Relaxed point defects in Al2CS (P-3m1)

Each is one defect in a periodic cell, named by the atoms that it adds and removes. Nearby atoms may have rearranged, and its site needn't be the most stable one. Unless it was free, the lattice is the bulk crystal's, which may come from another functional.

B in place of one C atom (Al36BC17S18, charge +3), loosely relaxed in r2SCAN+rVV10:
72
Lattice="5.2385 -9.0734 0 10.4771 0 0 0 0 11.6945" pbc="T T T"
Al 8.729 -6.958 0.777
Al 4.948 -6.897 0.837
Al 1.653 -1.063 0.777
Al 5.34 -1.076 0.777
Al 12.153 -7.028 0.879
Al 3.426 -3.99 0.88
Al 6.963 -4.015 0.863
Al 10.433 -4.012 0.885
Al 8.698 -1.007 0.862
C 13.854 -8.072 1.184
C 5.181 -4.95 1.183
C 8.678 -5.04 1.215
C 12.163 -5.013 1.217
C 6.99 -2.027 1.207
C 10.443 -1.98 1.217
C 10.197 -8.22 1.306
C 3.479 -1.721 1.299
B 3.558 -0.042 1.792
Al 13.973 -8.112 3.118
Al 5.276 -5.031 3.118
Al 8.72 -5.051 3.166
Al 12.211 -5.039 3.158
Al 6.988 -2.026 3.153
Al 10.476 -2.012 3.168
Al 7.42 -8.326 3.342
Al 10.405 -8.118 3.318
Al 3.497 -1.934 3.314
S 5.442 -7.18 3.851
S 12.267 -7.071 4.179
S 3.523 -4.071 4.179
S 6.986 -4.04 4.209
S 10.471 -4.036 4.197
S 8.731 -1.015 4.209
S 8.819 -6.95 4.429
S 1.693 -1.149 4.433
S 5.312 -1.056 4.35
S 6.957 -2.011 7.441
S 10.427 -8.053 7.494
S 6.907 -8.03 7.521
S 13.903 -8.034 7.486
S 5.169 -5.015 7.485
S 8.691 -5.023 7.461
S 12.179 -5.024 7.49
S 3.448 -1.994 7.486
S 10.432 -2.007 7.461
Al 5.144 -7.013 8.542
Al 8.687 -7.021 8.507
Al 6.944 -4.021 8.508
Al 10.432 -4.016 8.529
Al 1.686 -1.004 8.504
Al 5.23 -1.016 8.5
Al 8.692 -0.993 8.508
Al 12.16 -7.03 8.552
Al 3.43 -4.003 8.55
C 6.961 -4.022 10.441
C 5.238 -1.015 10.444
C 8.704 -1.003 10.441
C 5.165 -7.023 10.503
C 8.677 -7.046 10.462
C 12.135 -7.05 10.498
C 3.436 -3.971 10.495
C 10.433 -4.013 10.465
C 1.704 -0.978 10.457
Al 6.913 -8.033 10.59
Al 10.414 -8.089 10.699
Al 8.691 -4.989 10.746
Al 3.472 -1.963 10.698
Al 7.003 -2.035 10.726
Al 10.407 -2.017 10.746
Al 13.872 -8.091 10.767
Al 5.205 -4.956 10.768
Al 12.161 -5.011 10.797

B in place of one C atom (Al36BC17S18, charge +2, atomic moments summing to 0.5 μB), loosely relaxed in r2SCAN+rVV10:
72
Lattice="5.2385 -9.0734 0 10.4771 0 0 0 0 11.6945" pbc="T T T"
Al 5.087 -6.978 0.803
Al 8.861 -6.953 0.841
Al 1.712 -1.165 0.812
Al 12.218 -7.028 0.871
Al 3.459 -4.044 0.865
Al 7 -4.01 0.882
Al 10.481 -4.033 0.879
Al 5.252 -1.01 0.883
Al 8.718 -1.028 0.878
C 10.483 -8.074 1.225
C 13.953 -8.083 1.216
C 5.25 -5.022 1.217
C 8.733 -5.01 1.22
C 12.216 -5.036 1.208
C 3.501 -2.007 1.219
C 6.975 -2.011 1.212
C 10.451 -2.03 1.212
B 7.008 -8.075 1.314
Al 12.231 -5.036 3.145
Al 6.991 -2.012 3.144
Al 10.489 -8.061 3.176
Al 13.988 -8.07 3.165
Al 5.258 -5.04 3.169
Al 8.745 -5.029 3.164
Al 3.499 -2.005 3.171
Al 10.486 -2.009 3.155
Al 7.033 -8.047 3.4
S 12.245 -7.051 4.206
S 3.505 -4.031 4.2
S 6.998 -4.025 4.214
S 10.498 -4.025 4.21
S 5.251 -1.007 4.217
S 8.741 -1.01 4.212
S 5.213 -7.031 4.28
S 8.812 -7.009 4.311
S 1.756 -1.053 4.286
S 6.974 -8.066 7.491
S 10.467 -8.065 7.479
S 13.955 -8.069 7.472
S 5.231 -5.036 7.473
S 8.72 -5.037 7.469
S 12.217 -5.043 7.464
S 3.486 -2.019 7.471
S 6.971 -2.016 7.453
S 10.46 -2.022 7.459
Al 5.221 -7.053 8.515
Al 12.214 -7.054 8.526
Al 8.726 -7.048 8.527
Al 3.481 -4.036 8.524
Al 6.982 -4.022 8.524
Al 10.474 -4.037 8.52
Al 1.731 -1.026 8.513
Al 5.238 -1.012 8.527
Al 8.715 -1.018 8.519
C 12.224 -7.06 10.468
C 5.211 -7.044 10.464
C 8.757 -7.041 10.473
C 3.496 -4.035 10.467
C 6.995 -4.022 10.458
C 10.482 -4.039 10.457
C 1.742 -1.05 10.454
C 5.249 -1.012 10.461
C 8.724 -1.022 10.454
Al 6.998 -8.083 10.797
Al 10.489 -8.095 10.776
Al 13.942 -8.108 10.765
Al 5.266 -5.001 10.766
Al 8.725 -5.008 10.769
Al 12.216 -5.04 10.779
Al 3.527 -2.012 10.768
Al 6.979 -2.015 10.785
Al 10.44 -2.034 10.758

B in place of one C atom (Al76BC37S38, charge -1), relaxed in r2SCAN+rVV10:
152
Lattice="-3.4924 -6.0489 11.6945 -8.7309 -3.0245 -11.6945 1.7462 -15.1224 0" pbc="T T T"
Al -6.997 -16.123 -10.788
C -7.007 -14.089 -10.473
C -8.741 -5.074 -10.473
Al -6.983 -14.141 -8.552
Al -8.73 -11.093 -8.563
Al -6.983 -8.068 -8.559
Al -8.705 -5.029 -8.552
Al -5.237 -17.14 -8.451
S -8.735 -13.102 -7.487
S -5.237 -13.112 -7.484
S -6.981 -10.089 -7.489
S -8.73 -7.064 -7.487
S -5.236 -7.065 -7.487
S -7.022 -16.108 -7.387
S -6.982 -4.078 -7.387
S -6.987 -20.154 -4.224
S -8.731 -17.14 -4.209
S -5.236 -17.138 -4.215
S -6.984 -14.117 -4.214
S -3.497 -14.112 -4.214
S -8.722 -11.096 -4.227
S -5.239 -11.091 -4.212
S -10.478 -8.066 -4.226
S -6.976 -8.07 -4.227
S -3.49 -8.068 -4.216
S -5.238 -5.043 -4.212
S -3.492 -2.018 -4.21
Al -8.732 -19.164 -3.135
Al -5.243 -19.159 -3.139
Al -6.984 -16.134 -3.139
Al -3.49 -16.128 -3.139
Al -8.731 -13.102 -3.138
Al -5.242 -13.105 -3.138
Al -1.744 -13.108 -3.139
Al -10.477 -10.085 -3.148
Al -6.993 -10.077 -3.136
Al -3.494 -10.084 -3.138
Al -8.73 -7.056 -3.147
Al -5.242 -7.061 -3.138
Al -1.747 -7.057 -3.141
Al -3.494 -4.032 -3.137
C -8.731 -19.161 -1.216
C -5.231 -19.15 -1.221
C -10.475 -16.134 -1.22
C -6.982 -16.137 -1.221
C -3.487 -16.125 -1.22
C -8.73 -13.116 -1.221
C -5.245 -13.106 -1.219
C -1.755 -13.102 -1.221
C -10.476 -10.107 -1.242
C -6.989 -10.08 -1.218
C -3.496 -10.083 -1.22
C -0.006 -10.075 -1.222
C -5.23 -7.056 -1.22
C -1.746 -7.058 -1.223
C -8.709 -7.045 -1.24
C -3.491 -4.029 -1.219
C -1.741 -1.005 -1.218
Al -10.485 -20.171 -0.881
Al -6.977 -20.171 -0.881
Al -8.73 -17.148 -0.887
Al -5.232 -17.137 -0.891
Al -1.739 -17.133 -0.887
Al -10.479 -14.117 -0.888
Al -6.988 -14.121 -0.89
Al -3.498 -14.109 -0.89
Al 0.001 -14.104 -0.882
Al -8.742 -11.094 -0.881
Al -5.248 -11.087 -0.886
Al -1.748 -11.088 -0.889
Al -6.988 -8.056 -0.881
Al -3.491 -8.067 -0.89
Al -0.001 -8.063 -0.89
Al -5.238 -5.041 -0.888
Al -1.75 -5.042 -0.889
Al -10.479 -8.065 -0.847
Al -8.729 -19.168 0.892
Al -5.231 -19.147 0.887
Al -10.473 -16.135 0.885
Al -6.979 -16.138 0.884
Al -3.486 -16.124 0.884
Al 0.012 -16.125 0.893
Al -8.725 -13.117 0.887
Al -5.245 -13.107 0.885
Al -1.755 -13.105 0.886
Al -10.475 -10.097 0.907
Al -6.994 -10.078 0.892
Al -3.495 -10.083 0.886
Al -0.003 -10.072 0.887
Al -8.717 -7.051 0.907
Al -5.227 -7.059 0.887
Al -1.745 -7.058 0.883
Al -3.49 -4.03 0.886
Al -0.005 -4.043 0.888
C -6.961 -20.138 1.222
C -8.728 -17.142 1.214
C -5.228 -17.131 1.212
C -1.744 -17.136 1.214
C -10.478 -14.122 1.215
C -6.983 -14.127 1.213
C -3.503 -14.109 1.213
C -0.034 -14.107 1.222
C -8.72 -11.124 1.222
C -5.241 -11.091 1.215
C -1.751 -11.085 1.214
C -6.951 -8.06 1.222
C -3.482 -8.068 1.212
C -0.002 -8.056 1.212
C -5.232 -5.039 1.215
C -1.753 -5.049 1.213
B -8.731 -23.188 1.276
Al -6.982 -20.19 3.143
Al -8.728 -17.152 3.132
Al -5.232 -17.141 3.13
Al -1.734 -17.131 3.133
Al -6.988 -14.118 3.131
Al -3.491 -14.108 3.131
Al 0.023 -14.101 3.143
Al -8.752 -11.078 3.142
Al -5.25 -11.085 3.133
Al -1.746 -11.089 3.134
Al -7.006 -8.052 3.143
Al -3.493 -8.064 3.131
Al -5.236 -5.04 3.135
Al -1.743 -5.041 3.132
S -5.231 -19.149 4.208
S -6.982 -16.137 4.205
S -3.488 -16.125 4.205
S 0.008 -16.127 4.209
S -5.243 -13.105 4.205
S -1.752 -13.102 4.209
S -6.99 -10.079 4.211
S -3.498 -10.081 4.206
S -5.231 -7.055 4.207
S -1.746 -7.058 4.206
S -3.487 -4.027 4.206
S -6.945 -22.157 4.307
S -3.503 -20.17 7.468
S -5.239 -17.139 7.479
S -1.747 -17.129 7.467
S -3.492 -14.112 7.478
S -5.242 -11.092 7.478
S -1.746 -11.091 7.48
S -3.501 -8.072 7.469
Al -1.75 -19.154 8.546
Al -3.49 -16.132 8.554
Al -1.745 -13.106 8.557
Al -3.494 -10.08 8.556
Al -5.232 -7.054 8.558
C -1.768 -19.143 10.453
C -3.495 -10.091 10.474
Al -3.482 -8.069 10.813

B in place of one C atom (Al76BC37S38, charge +1), relaxed in r2SCAN+rVV10:
152
Lattice="-3.4924 -6.0489 11.6945 -8.7309 -3.0245 -11.6945 1.7462 -15.1224 0" pbc="T T T"
Al -7.085 -16.098 -10.863
C -6.963 -14.121 -10.47
C -8.777 -5.099 -10.468
Al -6.961 -14.13 -8.533
Al -8.722 -11.093 -8.548
Al -6.986 -8.071 -8.548
Al -8.732 -5.055 -8.536
Al -5.178 -17.161 -8.346
S -8.719 -13.113 -7.484
S -5.227 -13.103 -7.473
S -6.979 -10.085 -7.474
S -8.734 -7.073 -7.471
S -5.236 -7.065 -7.474
S -6.998 -16.123 -7.418
S -6.989 -4.103 -7.368
S -6.981 -20.148 -4.232
S -8.73 -17.135 -4.22
S -5.238 -17.127 -4.222
S -6.988 -14.106 -4.213
S -3.492 -14.105 -4.217
S -8.733 -11.089 -4.216
S -5.244 -11.086 -4.215
S -10.471 -8.067 -4.214
S -6.979 -8.064 -4.224
S -3.495 -8.068 -4.218
S -5.237 -5.042 -4.22
S -3.497 -2.021 -4.221
Al -10.492 -10.094 -3.156
Al -8.717 -7.036 -3.158
Al -8.719 -19.145 -3.147
Al -5.229 -19.142 -3.149
Al -6.985 -16.123 -3.143
Al -3.492 -16.124 -3.144
Al -8.736 -13.103 -3.138
Al -5.24 -13.1 -3.14
Al -1.749 -13.101 -3.146
Al -6.989 -10.074 -3.139
Al -3.497 -10.082 -3.142
Al -5.237 -7.053 -3.14
Al -1.749 -7.065 -3.144
Al -3.493 -4.038 -3.143
C -8.718 -19.146 -1.22
C -5.225 -19.134 -1.225
C -10.473 -16.13 -1.219
C -6.986 -16.122 -1.219
C -3.489 -16.123 -1.222
C -8.736 -13.103 -1.209
C -5.24 -13.1 -1.216
C -1.746 -13.105 -1.217
C -10.497 -10.115 -1.227
C -6.994 -10.072 -1.211
C -3.494 -10.085 -1.217
C 0.008 -10.085 -1.213
C -5.232 -7.052 -1.214
C -1.745 -7.069 -1.219
C -8.698 -7.023 -1.236
C -3.491 -4.036 -1.22
C -1.756 -1.021 -1.223
Al -10.452 -20.137 -0.901
Al -6.963 -20.127 -0.907
Al -8.727 -17.128 -0.889
Al -5.235 -17.12 -0.893
Al -1.759 -17.147 -0.891
Al -10.485 -14.117 -0.888
Al -6.983 -14.109 -0.886
Al -3.499 -14.115 -0.89
Al -0.024 -14.148 -0.906
Al -8.732 -11.085 -0.887
Al -5.246 -11.087 -0.884
Al -1.747 -11.088 -0.888
Al -10.424 -8.076 -0.866
Al -6.976 -8.059 -0.891
Al -3.493 -8.071 -0.887
Al 0.007 -8.061 -0.887
Al -1.758 -5.055 -0.891
Al -5.238 -5.033 -0.89
Al -8.703 -19.142 0.892
Al -5.216 -19.121 0.886
Al -0.012 -16.158 0.891
Al -10.47 -16.133 0.889
Al -6.982 -16.127 0.887
Al -3.487 -16.125 0.885
Al -8.747 -13.12 0.892
Al -5.24 -13.099 0.888
Al -1.761 -13.097 0.885
Al -10.562 -10.181 0.872
Al -6.993 -10.068 0.898
Al -3.499 -10.083 0.889
Al -0.008 -10.083 0.888
Al -1.748 -7.069 0.887
Al -8.667 -6.954 0.88
Al -5.224 -7.037 0.89
Al -0.019 -4.068 0.887
Al -3.489 -4.037 0.887
C -6.949 -20.103 1.228
C -8.729 -17.135 1.219
C -5.231 -17.113 1.216
C -1.753 -17.143 1.218
C -10.487 -14.121 1.221
C -6.988 -14.105 1.22
C -3.492 -14.111 1.218
C -0.012 -14.131 1.221
C -8.747 -11.078 1.234
C -5.248 -11.085 1.222
C -1.745 -11.091 1.218
C -6.973 -8.055 1.234
C -3.495 -8.073 1.219
C 0.008 -8.073 1.22
C -1.756 -5.064 1.217
C -5.235 -5.03 1.219
B -10.387 -8.098 1.309
Al -8.724 -17.135 3.143
Al -5.23 -17.128 3.138
Al -1.748 -17.143 3.142
Al -6.981 -14.112 3.146
Al -3.488 -14.115 3.143
Al -5.242 -11.089 3.146
Al -1.742 -11.091 3.144
Al -3.489 -8.07 3.144
Al -1.747 -5.053 3.141
Al -5.231 -5.036 3.143
Al -6.964 -20.157 3.159
Al 0.018 -14.123 3.157
Al -8.743 -11.083 3.173
Al -6.986 -8.053 3.17
S -5.22 -19.138 4.222
S -6.979 -16.128 4.217
S -3.486 -16.125 4.221
S 0 -16.135 4.222
S -5.234 -13.105 4.219
S -1.737 -13.108 4.211
S -6.985 -10.079 4.228
S -3.49 -10.087 4.217
S -5.221 -7.052 4.223
S -1.741 -7.068 4.218
S -3.484 -4.033 4.22
S -6.913 -22.135 4.335
S -3.491 -20.166 7.482
S -5.238 -17.136 7.477
S -1.74 -17.142 7.487
S -3.489 -14.119 7.479
S -5.243 -11.101 7.471
S -1.745 -11.091 7.475
S -3.503 -8.076 7.466
Al -1.737 -19.164 8.544
Al -3.499 -10.097 8.545
Al -5.248 -7.07 8.544
Al -3.492 -16.132 8.551
Al -1.745 -13.105 8.552
C -1.76 -19.152 10.484
C -3.503 -10.101 10.47
Al -3.527 -8.098 10.787

B in place of one C atom (Al76BC37S38, atomic moments summing to 0.5 μB), relaxed in r2SCAN+rVV10:
152
Lattice="-3.4924 -6.0489 11.6945 -8.7309 -3.0245 -11.6945 1.7462 -15.1224 0" pbc="T T T"
Al -7.054 -16.116 -10.838
C -6.981 -14.116 -10.472
C -8.767 -5.088 -10.47
Al -8.727 -11.094 -8.555
Al -6.986 -8.069 -8.553
Al -6.972 -14.134 -8.544
Al -8.726 -5.043 -8.543
Al -5.198 -17.15 -8.373
S -8.727 -13.109 -7.485
S -5.234 -13.107 -7.477
S -6.982 -10.086 -7.481
S -8.735 -7.068 -7.478
S -5.238 -7.063 -7.48
S -7.009 -16.117 -7.407
S -6.988 -4.093 -7.375
S -6.984 -20.15 -4.228
S -8.732 -17.136 -4.214
S -5.238 -17.13 -4.219
S -6.988 -14.11 -4.213
S -3.495 -14.106 -4.216
S -8.731 -11.09 -4.217
S -5.243 -11.088 -4.212
S -10.474 -8.067 -4.212
S -6.977 -8.067 -4.224
S -3.493 -8.069 -4.215
S -5.238 -5.043 -4.215
S -3.497 -2.02 -4.215
Al -8.72 -7.043 -3.15
Al -8.726 -19.152 -3.14
Al -5.235 -19.147 -3.144
Al -6.986 -16.126 -3.139
Al -3.493 -16.124 -3.141
Al -8.735 -13.101 -3.135
Al -5.242 -13.102 -3.137
Al -1.748 -13.103 -3.14
Al -10.486 -10.089 -3.145
Al -6.992 -10.075 -3.136
Al -3.497 -10.082 -3.138
Al -5.238 -7.057 -3.137
Al -1.748 -7.063 -3.14
Al -3.494 -4.035 -3.138
C -8.727 -19.152 -1.218
C -5.229 -19.139 -1.223
C -10.476 -16.131 -1.218
C -6.986 -16.127 -1.219
C -3.491 -16.122 -1.221
C -8.736 -13.105 -1.213
C -5.246 -13.102 -1.216
C -1.752 -13.103 -1.219
C -10.491 -10.106 -1.227
C -6.994 -10.075 -1.213
C -3.497 -10.084 -1.217
C 0.001 -10.081 -1.216
C -5.232 -7.055 -1.216
C -1.746 -7.065 -1.219
C -8.704 -7.031 -1.236
C -3.493 -4.034 -1.218
C -1.753 -1.014 -1.22
Al -10.469 -20.153 -0.893
Al -6.971 -20.142 -0.896
Al -8.73 -17.136 -0.887
Al -5.236 -17.126 -0.892
Al -1.754 -17.141 -0.889
Al -10.482 -14.116 -0.887
Al -6.989 -14.112 -0.887
Al -3.5 -14.109 -0.889
Al -0.018 -14.128 -0.897
Al -8.74 -11.086 -0.882
Al -5.249 -11.086 -0.884
Al -1.749 -11.087 -0.888
Al -10.449 -8.066 -0.864
Al -6.982 -8.056 -0.885
Al -3.493 -8.069 -0.887
Al 0.002 -8.064 -0.888
Al -1.755 -5.051 -0.89
Al -5.239 -5.038 -0.889
Al -8.717 -19.153 0.892
Al -5.223 -19.131 0.887
Al -10.474 -16.133 0.888
Al -6.983 -16.128 0.886
Al -3.489 -16.122 0.885
Al -0.006 -16.143 0.891
Al -8.739 -13.111 0.892
Al -5.245 -13.102 0.888
Al -1.758 -13.101 0.886
Al -10.536 -10.149 0.886
Al -6.997 -10.069 0.896
Al -3.498 -10.083 0.888
Al -0.003 -10.081 0.888
Al -5.226 -7.051 0.89
Al -1.747 -7.067 0.887
Al -8.682 -6.987 0.891
Al -0.014 -4.057 0.888
Al -3.491 -4.034 0.887
C -6.956 -20.115 1.226
C -8.73 -17.138 1.217
C -5.231 -17.12 1.214
C -1.752 -17.14 1.217
C -10.483 -14.12 1.219
C -6.989 -14.112 1.218
C -3.498 -14.108 1.216
C -0.023 -14.122 1.221
C -8.744 -11.09 1.23
C -5.248 -11.086 1.219
C -1.748 -11.089 1.217
C -6.966 -8.054 1.23
C -3.489 -8.071 1.217
C 0.004 -8.068 1.217
C -1.755 -5.058 1.216
C -5.235 -5.035 1.218
B -8.682 -23.196 1.302
Al -8.728 -17.142 3.138
Al -5.233 -17.132 3.134
Al -1.745 -17.137 3.138
Al -6.986 -14.114 3.139
Al -3.491 -14.109 3.137
Al 0.016 -14.113 3.148
Al -5.247 -11.086 3.14
Al -1.746 -11.09 3.139
Al -3.491 -8.068 3.138
Al -5.234 -5.038 3.139
Al -1.747 -5.048 3.137
Al -6.973 -20.169 3.153
Al -8.748 -11.08 3.158
Al -6.993 -8.051 3.157
S -5.226 -19.142 4.216
S -6.982 -16.131 4.212
S -3.488 -16.123 4.213
S 0.001 -16.13 4.218
S -5.24 -13.104 4.213
S -1.744 -13.105 4.211
S -6.989 -10.077 4.221
S -3.495 -10.084 4.212
S -5.226 -7.053 4.216
S -1.743 -7.063 4.212
S -3.486 -4.029 4.213
S -6.923 -22.141 4.331
S -3.495 -20.166 7.48
S -5.239 -17.136 7.48
S -1.744 -17.139 7.482
S -3.491 -14.116 7.48
S -5.244 -11.097 7.477
S -1.746 -11.09 7.48
S -3.502 -8.074 7.472
Al -1.743 -19.16 8.551
Al -3.492 -16.132 8.556
Al -1.746 -13.105 8.556
Al -3.498 -10.09 8.552
Al -5.244 -7.063 8.552
C -1.762 -19.151 10.476
C -3.501 -10.096 10.472
Al -3.513 -8.086 10.797
